Relaxed structures from a DFT study of the fcc Ir(111) / Mo-terminated A15 Mo3Si(001) junction

They can include metastable forms and reference structures, such as a clean host or a free molecule. Learned potentials proposed many of the starting structures, and made any amorphous part.

The stack (Ir71Mo52Si16), relaxed in r2SCAN under constraints:
139
Lattice="9.7853 0 0 0.1885 9.7817 0 0 0 34" pbc="T T F"
Ir 8.245 0.409 6.5
Ir 1.082 1.061 6.5
Ir 3.704 1.713 6.5
Ir 6.326 2.365 6.5
Ir 8.948 3.017 6.5
Ir 1.784 3.669 6.5
Ir 4.406 4.321 6.5
Ir 7.028 4.973 6.5
Ir 9.65 5.626 6.5
Ir 2.487 6.278 6.5
Ir 5.109 6.93 6.5
Ir 7.731 7.582 6.5
Ir 0.567 8.234 6.5
Ir 3.189 8.886 6.5
Ir 5.811 9.538 6.5
Ir 4.114 0.197 8.722
Ir 6.736 0.849 8.722
Ir 9.358 1.501 8.722
Ir 2.195 2.153 8.722
Ir 4.817 2.805 8.722
Ir 7.439 3.457 8.722
Ir 0.276 4.109 8.722
Ir 2.898 4.761 8.722
Ir 5.52 5.413 8.722
Ir 8.142 6.066 8.722
Ir 0.978 6.718 8.722
Ir 3.6 7.37 8.722
Ir 6.222 8.022 8.722
Ir 8.844 8.674 8.722
Ir 1.681 9.326 8.722
Ir 2.596 0.634 10.886
Ir 5.234 1.295 10.914
Ir 7.873 1.936 10.915
Ir 0.689 2.591 10.911
Ir 3.324 3.243 10.927
Ir 5.927 3.895 10.899
Ir 8.546 4.555 10.936
Ir 1.391 5.185 10.89
Ir 4 5.87 10.919
Ir 6.638 6.507 10.913
Ir 9.248 7.151 10.925
Ir 4.708 8.461 10.933
Ir 7.327 9.129 10.911
Ir 9.958 9.75 10.921
Ir 2.095 7.805 10.952
Ir 1.079 1.055 13.099
Ir 6.34 2.43 13.147
Ir 1.806 3.667 13.103
Ir 0.556 8.251 13.142
Ir 5.843 9.567 13.119
Ir 8.286 0.433 13.175
Ir 3.739 1.72 13.157
Ir 8.988 3.01 13.163
Ir 4.459 4.317 13.181
Ir 7.054 5.025 13.172
Ir 9.674 5.63 13.175
Ir 2.513 6.289 13.209
Ir 5.131 6.951 13.172
Ir 7.749 7.581 13.204
Ir 3.219 8.868 13.224
Ir 2.185 2.046 15.248
Ir 6.751 0.931 15.265
Ir 7.498 3.534 15.327
Ir 2.914 4.699 15.32
Ir 6.168 8.112 15.338
Mo 4.835 2.777 15.355
Ir 0.367 4.085 15.392
Mo 8.199 6.101 15.358
Mo 3.63 7.313 15.405
Ir 1.681 9.261 15.352
Ir 5.491 5.452 15.485
Ir 0.944 6.71 15.478
Ir 8.833 8.712 15.47
Ir 4.083 0.254 15.555
Mo 9.334 1.585 15.969
Si 4.521 4.15 17.513
Mo 2.135 0.508 17.616
Mo 6.967 2.708 17.65
Mo 2.071 2.965 17.615
Si 9.381 4.046 17.6
Mo 2.098 5.401 17.64
Si 4.763 8.85 17.555
Si 9.694 8.997 17.61
Mo 7.047 0.267 17.666
Mo 7.039 5.186 17.664
Mo 7.19 7.61 17.687
Mo 2.237 7.825 17.686
Mo 4.553 1.624 18.51
Mo 9.441 1.616 18.617
Mo 4.629 6.495 18.575
Mo 9.551 6.514 18.566
Si 2.115 1.641 19.974
Si 6.99 1.58 20.001
Mo 5.8 4.022 19.963
Mo 8.253 4.026 20.008
Mo 0.905 4.056 19.977
Mo 3.365 4.067 19.962
Si 2.208 6.519 20.01
Si 7.095 6.474 20.012
Mo 5.935 8.931 19.967
Mo 8.398 8.944 19.999
Mo 1.05 8.986 20.002
Mo 3.499 8.981 19.984
Mo 4.552 1.616 21.06
Mo 9.446 1.612 21.123
Mo 4.651 6.502 21.082
Mo 9.546 6.506 21.08
Mo 2.088 0.388 22.393
Mo 6.98 0.388 22.393
Mo 2.131 2.834 22.393
Mo 7.024 2.834 22.393
Si 4.603 4.056 22.393
Si 9.496 4.056 22.393
Mo 2.182 5.279 22.393
Mo 7.075 5.279 22.393
Mo 2.226 7.725 22.393
Mo 7.118 7.725 22.393
Si 4.697 8.947 22.393
Si 9.59 8.947 22.393
Mo 4.556 1.611 23.613
Mo 9.449 1.611 23.613
Mo 4.65 6.502 23.613
Mo 9.543 6.502 23.613
Si 2.11 1.611 24.833
Si 7.002 1.611 24.833
Mo 0.933 4.055 24.833
Mo 3.38 4.058 24.833
Mo 5.826 4.055 24.833
Mo 8.273 4.058 24.833
Si 2.204 6.502 24.833
Si 7.096 6.502 24.833
Mo 1.028 8.945 24.833
Mo 3.474 8.949 24.833
Mo 5.92 8.945 24.833
Mo 8.367 8.949 24.833
Mo 4.556 1.611 26.052
Mo 9.449 1.611 26.052
Mo 4.65 6.502 26.052
Mo 9.543 6.502 26.052

The stack (Ir71Mo52Si16), relaxed in r2SCAN under constraints:
139
Lattice="9.7853 0 0 0.1885 9.7817 0 0 0 34" pbc="T T F"
Ir 8.245 0.409 6.5
Ir 1.082 1.061 6.5
Ir 3.704 1.713 6.5
Ir 6.326 2.365 6.5
Ir 8.948 3.017 6.5
Ir 1.784 3.669 6.5
Ir 4.406 4.321 6.5
Ir 7.028 4.973 6.5
Ir 9.65 5.626 6.5
Ir 2.487 6.278 6.5
Ir 5.109 6.93 6.5
Ir 7.731 7.582 6.5
Ir 0.567 8.234 6.5
Ir 3.189 8.886 6.5
Ir 5.811 9.538 6.5
Ir 4.114 0.197 8.722
Ir 6.736 0.849 8.722
Ir 9.358 1.501 8.722
Ir 2.195 2.153 8.722
Ir 4.817 2.805 8.722
Ir 7.439 3.457 8.722
Ir 0.276 4.109 8.722
Ir 2.898 4.761 8.722
Ir 5.52 5.413 8.722
Ir 8.142 6.066 8.722
Ir 0.978 6.718 8.722
Ir 3.6 7.37 8.722
Ir 6.222 8.022 8.722
Ir 8.844 8.674 8.722
Ir 1.681 9.326 8.722
Ir 2.609 0.642 10.94
Ir 5.243 1.279 10.912
Ir 7.841 1.944 10.918
Ir 0.679 2.585 10.923
Ir 3.294 3.227 10.925
Ir 5.915 3.913 10.913
Ir 8.566 4.538 10.915
Ir 1.389 5.21 10.903
Ir 4.018 5.838 10.939
Ir 6.637 6.516 10.905
Ir 9.259 7.161 10.931
Ir 2.095 7.807 10.919
Ir 4.699 8.464 10.892
Ir 7.346 9.131 10.918
Ir 9.967 9.756 10.892
Ir 8.955 3.028 13.138
Ir 7.023 5.021 13.14
Ir 9.685 5.651 13.144
Ir 2.461 6.285 13.14
Ir 7.752 7.636 13.099
Ir 3.22 8.871 13.127
Ir 8.241 0.456 13.19
Ir 1.1 1.058 13.172
Ir 3.713 1.718 13.217
Ir 6.346 2.374 13.159
Ir 1.782 3.661 13.15
Ir 4.425 4.325 13.217
Ir 5.139 6.93 13.168
Ir 0.596 8.24 13.166
Ir 5.856 9.551 13.174
Ir 8.181 6.194 15.241
Mo 2.168 2.148 15.346
Ir 7.432 3.516 15.301
Ir 2.865 4.681 15.349
Ir 3.61 7.282 15.265
Ir 8.879 8.734 15.338
Ir 4.157 0.107 15.36
Mo 6.704 0.934 15.386
Ir 0.203 4.155 15.402
Mo 5.544 5.454 15.354
Ir 9.406 1.53 15.468
Ir 4.844 2.793 15.527
Ir 6.261 7.982 15.542
Ir 1.725 9.33 15.453
Mo 1.013 6.668 15.963
Si 5.827 4.108 17.539
Si 5.783 9.193 17.534
Mo 8.267 2.865 17.633
Si 0.974 4.237 17.606
Mo 8.264 5.301 17.607
Mo 8.23 7.765 17.614
Si 0.854 9.062 17.595
Mo 8.121 0.438 17.659
Mo 3.167 0.662 17.69
Mo 3.301 3.083 17.685
Mo 3.402 5.568 17.654
Mo 3.29 8.006 17.657
Mo 5.812 6.641 18.5
Mo 0.804 1.758 18.568
Mo 5.725 1.767 18.575
Mo 0.91 6.651 18.615
Si 8.146 1.744 20.001
Si 3.26 1.79 20.021
Mo 2.101 4.245 20.011
Mo 4.554 4.245 19.972
Mo 6.991 4.197 19.966
Mo 9.448 4.212 19.977
Si 8.239 6.626 19.975
Si 3.365 6.689 19.999
Mo 2.146 9.106 19.999
Mo 4.609 9.114 19.958
Mo 7.047 9.071 19.976
Mo 9.496 9.066 19.999
Mo 0.805 1.766 21.08
Mo 5.708 1.761 21.083
Mo 0.909 6.657 21.121
Mo 5.804 6.653 21.057
Mo 3.237 0.544 22.394
Mo 8.13 0.544 22.394
Mo 3.281 2.989 22.394
Mo 8.173 2.989 22.394
Si 0.86 4.212 22.394
Si 5.753 4.212 22.394
Mo 3.332 5.434 22.394
Mo 8.224 5.434 22.394
Mo 3.375 7.88 22.394
Mo 8.268 7.88 22.394
Si 0.954 9.103 22.394
Si 5.847 9.103 22.394
Mo 0.813 1.766 23.614
Mo 5.705 1.766 23.614
Mo 0.907 6.657 23.614
Mo 5.8 6.657 23.614
Si 3.259 1.766 24.834
Si 8.152 1.766 24.834
Mo 2.083 4.21 24.834
Mo 4.529 4.213 24.834
Mo 6.976 4.21 24.834
Mo 9.422 4.213 24.834
Si 3.353 6.657 24.834
Si 8.246 6.657 24.834
Mo 2.177 9.101 24.834
Mo 4.624 9.104 24.834
Mo 7.07 9.101 24.834
Mo 9.516 9.104 24.834
Mo 0.813 1.766 26.053
Mo 5.705 1.766 26.053
Mo 0.907 6.657 26.053
Mo 5.8 6.657 26.053

The stack (Ir71Mo52Si16), relaxed in r2SCAN under constraints:
139
Lattice="9.7853 0 0 0.1885 9.7817 0 0 0 34" pbc="T T F"
Ir 8.245 0.409 6.5
Ir 1.082 1.061 6.5
Ir 3.704 1.713 6.5
Ir 6.326 2.365 6.5
Ir 8.948 3.017 6.5
Ir 1.784 3.669 6.5
Ir 4.406 4.321 6.5
Ir 7.028 4.973 6.5
Ir 9.65 5.626 6.5
Ir 2.487 6.278 6.5
Ir 5.109 6.93 6.5
Ir 7.731 7.582 6.5
Ir 0.567 8.234 6.5
Ir 3.189 8.886 6.5
Ir 5.811 9.538 6.5
Ir 4.114 0.197 8.722
Ir 6.736 0.849 8.722
Ir 9.358 1.501 8.722
Ir 2.195 2.153 8.722
Ir 4.817 2.805 8.722
Ir 7.439 3.457 8.722
Ir 0.276 4.109 8.722
Ir 2.898 4.761 8.722
Ir 5.52 5.413 8.722
Ir 8.142 6.066 8.722
Ir 0.978 6.718 8.722
Ir 3.6 7.37 8.722
Ir 6.222 8.022 8.722
Ir 8.844 8.674 8.722
Ir 1.681 9.326 8.722
Ir 2.613 0.631 10.914
Ir 5.24 1.29 10.932
Ir 7.856 1.95 10.918
Ir 0.677 2.586 10.912
Ir 3.301 3.238 10.911
Ir 5.933 3.908 10.9
Ir 8.556 4.55 10.903
Ir 1.39 5.195 10.925
Ir 6.623 6.503 10.937
Ir 9.253 7.157 10.933
Ir 2.088 7.812 10.902
Ir 4.703 8.458 10.889
Ir 7.341 9.12 10.914
Ir 0.194 9.76 10.911
Ir 4.013 5.851 10.955
Ir 8.258 0.473 13.141
Ir 3.721 1.704 13.113
Ir 8.972 3.059 13.135
Ir 9.655 5.642 13.146
Ir 7.756 7.612 13.127
Ir 3.188 8.869 13.098
Ir 1.121 1.06 13.165
Ir 6.376 2.367 13.191
Ir 1.824 3.666 13.174
Ir 4.417 4.337 13.244
Ir 7.048 4.981 13.175
Ir 2.48 6.275 13.175
Ir 5.142 6.906 13.22
Ir 0.603 8.268 13.17
Ir 5.843 9.545 13.162
Ir 4.092 0.108 15.243
Ir 9.415 1.561 15.321
Ir 4.839 2.722 15.315
Ir 8.087 6.143 15.348
Ir 8.842 8.776 15.276
Mo 6.758 0.811 15.362
Ir 2.279 2.161 15.432
Ir 0.301 4.158 15.389
Mo 2.78 4.792 15.396
Mo 5.56 5.354 15.416
Ir 0.95 6.78 15.429
Ir 3.62 7.281 15.354
Ir 6.188 8.066 15.542
Ir 7.381 3.473 15.55
Mo 1.661 9.367 15.969
Si 6.503 2.136 17.54
Si 6.742 6.856 17.532
Mo 8.931 0.691 17.649
Mo 4.046 0.954 17.618
Si 1.579 1.99 17.646
Mo 9.026 3.143 17.647
Si 1.869 6.941 17.572
Mo 4.274 8.278 17.62
Mo 4.047 3.394 17.658
Mo 9.168 5.593 17.65
Mo 4.193 5.806 17.698
Mo 9.209 8.025 17.663
Mo 6.703 9.39 18.51
Mo 1.705 4.469 18.594
Mo 6.618 4.492 18.554
Mo 1.808 9.357 18.62
Mo 0.424 1.997 20.014
Mo 2.865 2.03 19.996
Mo 7.76 2.005 19.972
Mo 5.323 2.055 19.955
Si 4.172 4.498 20.022
Si 9.049 4.451 19.99
Mo 0.57 6.918 19.987
Mo 7.894 6.91 19.963
Mo 3.004 6.957 20.002
Mo 5.456 6.959 19.974
Si 9.139 9.339 19.999
Si 4.264 9.401 19.978
Mo 1.716 4.483 21.086
Mo 6.615 4.482 21.076
Mo 1.811 9.365 21.124
Mo 6.701 9.375 21.059
Mo 4.091 0.81 22.393
Mo 8.984 0.81 22.393
Si 1.67 2.033 22.393
Si 6.563 2.033 22.393
Mo 4.142 3.256 22.393
Mo 9.035 3.256 22.393
Mo 4.185 5.701 22.393
Mo 9.078 5.701 22.393
Si 1.764 6.924 22.393
Si 6.657 6.924 22.393
Mo 4.236 8.147 22.393
Mo 9.129 8.147 22.393
Mo 1.717 4.479 23.613
Mo 6.61 4.479 23.613
Mo 1.812 9.369 23.613
Mo 6.704 9.369 23.613
Mo 0.447 2.035 24.833
Mo 2.893 2.031 24.833
Mo 5.34 2.035 24.833
Mo 7.786 2.031 24.833
Si 4.164 4.479 24.833
Si 9.056 4.479 24.833
Mo 0.541 6.926 24.833
Mo 2.988 6.922 24.833
Mo 5.434 6.926 24.833
Mo 7.88 6.922 24.833
Si 4.258 9.369 24.833
Si 9.151 9.369 24.833
Mo 1.717 4.479 26.053
Mo 6.61 4.479 26.053
Mo 1.812 9.369 26.053
Mo 6.704 9.369 26.053

The stack (Ir71Mo52Si16), relaxed in r2SCAN under constraints:
139
Lattice="9.7853 0 0 0.1885 9.7817 0 0 0 34" pbc="T T F"
Ir 8.245 0.409 6.5
Ir 1.082 1.061 6.5
Ir 3.704 1.713 6.5
Ir 6.326 2.365 6.5
Ir 8.948 3.017 6.5
Ir 1.784 3.669 6.5
Ir 4.406 4.321 6.5
Ir 7.028 4.973 6.5
Ir 9.65 5.626 6.5
Ir 2.487 6.278 6.5
Ir 5.109 6.93 6.5
Ir 7.731 7.582 6.5
Ir 0.567 8.234 6.5
Ir 3.189 8.886 6.5
Ir 5.811 9.538 6.5
Ir 4.114 0.197 8.722
Ir 6.736 0.849 8.722
Ir 9.358 1.501 8.722
Ir 2.195 2.153 8.722
Ir 4.817 2.805 8.722
Ir 7.439 3.457 8.722
Ir 0.276 4.109 8.722
Ir 2.898 4.761 8.722
Ir 5.52 5.413 8.722
Ir 8.142 6.066 8.722
Ir 0.978 6.718 8.722
Ir 3.6 7.37 8.722
Ir 6.222 8.022 8.722
Ir 8.844 8.674 8.722
Ir 1.681 9.326 8.722
Ir 2.604 0.631 10.944
Ir 5.229 1.285 10.936
Ir 7.844 1.957 10.923
Ir 0.678 2.581 10.928
Ir 3.298 3.223 10.922
Ir 5.927 3.915 10.898
Ir 8.554 4.534 10.889
Ir 1.389 5.201 10.921
Ir 4.034 5.841 10.909
Ir 6.629 6.504 10.891
Ir 2.105 7.803 10.913
Ir 4.697 8.463 10.899
Ir 7.342 9.123 10.927
Ir 9.962 9.773 10.893
Ir 9.254 7.164 10.951
Ir 1.775 3.668 13.118
Ir 7.04 5.036 13.133
Ir 2.484 6.292 13.125
Ir 8.249 0.424 13.221
Ir 1.08 1.074 13.167
Ir 3.719 1.706 13.182
Ir 6.352 2.372 13.152
Ir 8.968 3.045 13.159
Ir 4.437 4.334 13.164
Ir 9.682 5.63 13.178
Ir 5.156 6.922 13.178
Ir 7.751 7.648 13.174
Ir 0.599 8.241 13.209
Ir 3.22 8.896 13.161
Ir 5.85 9.548 13.17
Ir 7.433 3.538 15.267
Ir 2.882 4.681 15.281
Ir 8.194 6.169 15.288
Mo 1.08 6.652 15.328
Ir 3.628 7.307 15.307
Mo 8.912 8.735 15.348
Ir 4.144 0.134 15.421
Mo 6.688 0.916 15.359
Ir 2.221 2.126 15.392
Mo 5.513 5.374 15.36
Ir 9.354 1.526 15.471
Ir 4.834 2.821 15.495
Ir 6.243 8.048 15.488
Ir 1.641 9.299 15.552
Ir 0.192 4.215 15.861
Si 0.654 1.989 17.541
Si 5.505 1.896 17.608
Mo 3.077 3.246 17.643
Mo 3.067 5.725 17.637
Si 5.507 6.839 17.552
Mo 7.912 0.591 17.731
Mo 2.952 0.79 17.653
Mo 8.02 3.004 17.669
Mo 7.984 5.445 17.66
Mo 7.976 7.924 17.666
Mo 3.071 8.145 17.655
Si 0.627 6.858 17.764
Mo 5.573 9.251 18.546
Mo 0.643 4.38 18.634
Mo 5.541 4.376 18.56
Mo 0.738 9.301 18.577
Mo 4.263 1.948 19.987
Mo 6.706 1.902 20.004
Mo 9.164 1.907 20.016
Mo 1.811 1.953 20.001
Si 7.967 4.336 20.018
Si 3.085 4.397 19.991
Mo 1.897 6.827 20.032
Mo 4.341 6.828 19.991
Mo 6.772 6.783 19.978
Mo 9.219 6.796 20.04
Si 8.058 9.226 20.026
Si 3.172 9.288 20.015
Mo 0.629 4.364 21.127
Mo 5.521 4.376 21.083
Mo 0.724 9.273 21.1
Mo 5.613 9.254 21.083
Mo 3.002 0.701 22.408
Mo 7.894 0.701 22.408
Si 0.581 1.924 22.408
Si 5.473 1.924 22.408
Mo 3.053 3.147 22.408
Mo 7.945 3.147 22.408
Mo 3.096 5.592 22.408
Mo 7.989 5.592 22.408
Si 0.675 6.815 22.408
Si 5.568 6.815 22.408
Mo 3.147 8.038 22.408
Mo 8.039 8.038 22.408
Mo 0.628 4.369 23.628
Mo 5.521 4.369 23.628
Mo 0.722 9.26 23.628
Mo 5.615 9.26 23.628
Mo 1.804 1.922 24.848
Mo 4.25 1.926 24.848
Mo 6.697 1.922 24.848
Mo 9.143 1.926 24.848
Si 3.074 4.369 24.848
Si 7.967 4.369 24.848
Mo 1.898 6.813 24.848
Mo 4.345 6.817 24.848
Mo 6.791 6.813 24.848
Mo 9.237 6.817 24.848
Si 3.169 9.26 24.848
Si 8.061 9.26 24.848
Mo 0.628 4.369 26.068
Mo 5.521 4.369 26.068
Mo 0.722 9.26 26.068
Mo 5.615 9.26 26.068

The stack (Ir70Mo52Si16), relaxed in r2SCAN under constraints:
138
Lattice="9.7853 0 0 0.1885 9.7817 0 0 0 34" pbc="T T F"
Ir 8.245 0.409 6.5
Ir 1.082 1.061 6.5
Ir 3.704 1.713 6.5
Ir 6.326 2.365 6.5
Ir 8.948 3.017 6.5
Ir 1.784 3.669 6.5
Ir 4.406 4.321 6.5
Ir 7.028 4.973 6.5
Ir 9.65 5.626 6.5
Ir 2.487 6.278 6.5
Ir 5.109 6.93 6.5
Ir 7.731 7.582 6.5
Ir 0.567 8.234 6.5
Ir 3.189 8.886 6.5
Ir 5.811 9.538 6.5
Ir 4.114 0.197 8.722
Ir 6.736 0.849 8.722
Ir 9.358 1.501 8.722
Ir 2.195 2.153 8.722
Ir 4.817 2.805 8.722
Ir 7.439 3.457 8.722
Ir 0.276 4.109 8.722
Ir 2.898 4.761 8.722
Ir 5.52 5.413 8.722
Ir 8.142 6.066 8.722
Ir 0.978 6.718 8.722
Ir 3.6 7.37 8.722
Ir 6.222 8.022 8.722
Ir 8.844 8.674 8.722
Ir 1.681 9.326 8.722
Ir 2.602 0.631 10.904
Ir 5.224 1.287 10.9
Ir 7.853 1.948 10.942
Ir 0.676 2.591 10.919
Ir 3.308 3.225 10.904
Ir 5.938 3.89 10.914
Ir 8.546 4.554 10.911
Ir 1.396 5.2 10.91
Ir 4.013 5.855 10.894
Ir 6.636 6.506 10.935
Ir 9.251 7.164 10.91
Ir 2.092 7.802 10.903
Ir 4.711 8.464 10.909
Ir 7.337 9.116 10.927
Ir 9.943 9.774 10.919
Ir 3.722 1.675 13.076
Ir 1.779 3.68 13.147
Ir 4.431 4.304 13.117
Ir 9.698 5.653 13.115
Ir 2.521 6.299 13.116
Ir 5.135 6.925 13.146
Ir 8.237 0.453 13.155
Ir 1.06 1.092 13.203
Ir 6.361 2.367 13.209
Ir 8.958 3.013 13.213
Ir 7.063 5.002 13.189
Ir 7.737 7.605 13.196
Ir 0.594 8.265 13.154
Ir 3.2 8.86 13.17
Ir 5.807 9.58 13.172
Ir 3.271 3.146 15.22
Ir 2.594 0.593 15.332
Mo 5.979 3.857 15.328
Ir 8.58 4.611 15.302
Ir 4.098 5.765 15.319
Mo 9.304 7.145 15.33
Ir 7.308 9.219 15.326
Ir 1.486 5.179 15.388
Mo 4.756 8.394 15.353
Ir 9.909 9.76 15.403
Ir 5.235 1.381 15.495
Mo 0.644 2.613 15.456
Ir 6.623 6.564 15.525
Ir 2.059 7.812 15.452
Mo 8.077 1.49 17.353
Si 5.674 0.209 17.474
Si 0.774 0.476 17.521
Si 5.608 5.292 17.475
Mo 3.204 1.658 17.569
Mo 8.117 3.892 17.619
Mo 3.127 4.102 17.569
Si 0.69 5.258 17.566
Mo 3.195 6.544 17.584
Mo 8.318 8.818 17.63
Mo 3.305 8.981 17.61
Mo 8.141 6.387 17.653
Mo 5.646 2.79 18.386
Mo 0.875 7.733 18.488
Mo 5.712 7.66 18.506
Mo 0.724 2.822 18.565
Mo 6.834 0.345 19.856
Mo 1.944 0.383 19.922
Mo 4.398 0.372 19.901
Mo 9.283 0.36 19.887
Si 8.074 2.736 19.901
Si 3.207 2.819 19.911
Mo 4.456 5.237 19.896
Mo 6.89 5.198 19.9
Mo 1.997 5.251 19.92
Si 3.297 7.7 19.936
Mo 9.344 5.224 19.958
Si 8.186 7.672 19.955
Mo 0.75 2.796 21.036
Mo 5.645 2.793 20.972
Mo 0.851 7.7 21.01
Mo 5.739 7.687 21.009
Si 0.706 0.351 22.315
Si 5.599 0.351 22.315
Mo 3.178 1.574 22.315
Mo 8.071 1.574 22.315
Mo 3.222 4.019 22.315
Mo 8.114 4.019 22.315
Si 0.801 5.242 22.315
Si 5.693 5.242 22.315
Mo 3.272 6.464 22.315
Mo 8.165 6.464 22.315
Mo 3.316 8.91 22.315
Mo 8.209 8.91 22.315
Mo 0.754 2.796 23.535
Mo 5.646 2.796 23.535
Mo 0.848 7.687 23.535
Mo 5.741 7.687 23.535
Mo 1.93 0.349 24.755
Mo 6.822 0.349 24.755
Mo 4.376 0.353 24.755
Mo 9.269 0.353 24.755
Si 3.2 2.796 24.755
Si 8.093 2.796 24.755
Mo 2.024 5.24 24.755
Mo 4.47 5.244 24.755
Mo 6.917 5.24 24.755
Mo 9.363 5.244 24.755
Si 3.294 7.687 24.755
Si 8.187 7.687 24.755
Mo 0.754 2.796 25.974
Mo 5.646 2.796 25.974
Mo 0.848 7.687 25.974
Mo 5.741 7.687 25.974

The stack (Ir72Mo52Si16), relaxed in r2SCAN under constraints:
140
Lattice="9.7853 0 0 0.1885 9.7817 0 0 0 34" pbc="T T F"
Ir 8.245 0.409 6.5
Ir 1.082 1.061 6.5
Ir 3.704 1.713 6.5
Ir 6.326 2.365 6.5
Ir 8.948 3.017 6.5
Ir 1.784 3.669 6.5
Ir 4.406 4.321 6.5
Ir 7.028 4.973 6.5
Ir 9.65 5.626 6.5
Ir 2.487 6.278 6.5
Ir 5.109 6.93 6.5
Ir 7.731 7.582 6.5
Ir 0.567 8.234 6.5
Ir 3.189 8.886 6.5
Ir 5.811 9.538 6.5
Ir 4.114 0.197 8.722
Ir 6.736 0.849 8.722
Ir 9.358 1.501 8.722
Ir 2.195 2.153 8.722
Ir 4.817 2.805 8.722
Ir 7.439 3.457 8.722
Ir 0.276 4.109 8.722
Ir 2.898 4.761 8.722
Ir 5.52 5.413 8.722
Ir 8.142 6.066 8.722
Ir 0.978 6.718 8.722
Ir 3.6 7.37 8.722
Ir 6.222 8.022 8.722
Ir 8.844 8.674 8.722
Ir 1.681 9.326 8.722
Ir 9.766 0.014 10.894
Ir 5.223 1.277 10.922
Ir 7.873 1.942 10.909
Ir 0.695 2.596 10.917
Ir 3.304 3.236 10.929
Ir 5.934 3.883 10.913
Ir 8.567 4.559 10.917
Ir 1.398 5.202 10.949
Ir 3.998 5.847 10.895
Ir 6.632 6.495 10.911
Ir 9.256 7.166 10.91
Ir 2.094 7.811 10.938
Ir 4.696 8.458 10.916
Ir 7.327 9.101 10.928
Ir 2.612 0.637 10.964
Ir 5.111 6.914 13.047
Ir 0.538 8.296 13.019
Ir 8.256 0.412 13.128
Ir 6.392 2.332 13.078
Ir 8.945 3.063 13.142
Ir 4.439 4.301 13.078
Ir 7.072 4.966 13.091
Ir 9.659 5.682 13.128
Ir 1.068 1.086 13.159
Ir 1.817 3.683 13.162
Ir 7.725 7.564 13.191
Ir 5.811 9.515 13.155
Ir 3.724 1.754 13.279
Ir 2.519 6.286 13.305
Ir 3.172 8.924 13.264
Ir 6.74 0.755 15.326
Ir 0.586 2.683 15.299
Ir 5.302 2.999 15.294
Ir 4.433 5.706 15.282
Ir 0.978 7.48 15.313
Ir 6.063 7.82 15.287
Ir 4.325 0.141 15.44
Ir 9.151 0.075 15.654
Ir 1.847 0.333 15.678
Ir 2.066 4.889 15.673
Ir 6.831 5.111 15.71
Ir 9.349 5.247 15.714
Mo 7.972 2.823 16.246
Mo 3.062 2.607 16.285
Mo 8.292 7.572 16.287
Mo 3.325 7.751 16.276
Si 7.967 0.303 17.699
Mo 5.557 1.534 17.707
Si 3.229 5.183 17.724
Mo 5.653 6.435 17.735
Mo 5.752 8.88 17.74
Si 3.117 0.293 17.769
Mo 0.609 1.47 17.782
Mo 0.686 3.893 17.805
Mo 5.569 3.975 17.786
Si 8.081 5.187 17.808
Mo 0.824 6.351 17.81
Mo 0.863 8.789 17.78
Mo 3.129 2.717 18.828
Mo 7.997 2.729 18.816
Mo 3.263 7.625 18.827
Mo 8.149 7.634 18.834
Mo 4.321 0.294 20.15
Mo 6.767 0.289 20.145
Mo 9.203 0.278 20.143
Si 5.584 2.728 20.142
Si 5.687 7.633 20.135
Mo 1.873 0.276 20.157
Si 0.688 2.714 20.161
Mo 1.981 5.164 20.153
Mo 4.41 5.177 20.161
Mo 6.86 5.193 20.162
Mo 9.304 5.163 20.171
Si 0.797 7.611 20.163
Mo 3.144 2.724 21.319
Mo 8.025 2.726 21.314
Mo 3.25 7.624 21.318
Mo 8.127 7.623 21.317
Si 3.096 0.284 22.585
Si 7.988 0.284 22.585
Mo 0.675 1.507 22.585
Mo 5.567 1.507 22.585
Mo 0.718 3.953 22.585
Mo 5.611 3.953 22.585
Si 3.19 5.175 22.585
Si 8.083 5.175 22.585
Mo 0.769 6.398 22.585
Mo 5.662 6.398 22.585
Mo 0.812 8.843 22.585
Mo 5.705 8.843 22.585
Mo 3.143 2.73 23.805
Mo 8.035 2.73 23.805
Mo 3.237 7.621 23.805
Mo 8.13 7.621 23.805
Mo 1.872 0.286 25.025
Mo 4.319 0.283 25.025
Mo 6.765 0.286 25.025
Mo 9.211 0.283 25.025
Si 0.696 2.73 25.025
Si 5.589 2.73 25.025
Mo 1.967 5.177 25.025
Mo 4.413 5.173 25.025
Mo 6.859 5.177 25.025
Mo 9.306 5.173 25.025
Si 0.791 7.621 25.025
Si 5.683 7.621 25.025
Mo 3.143 2.73 26.244
Mo 8.035 2.73 26.244
Mo 3.237 7.621 26.244
Mo 8.13 7.621 26.244
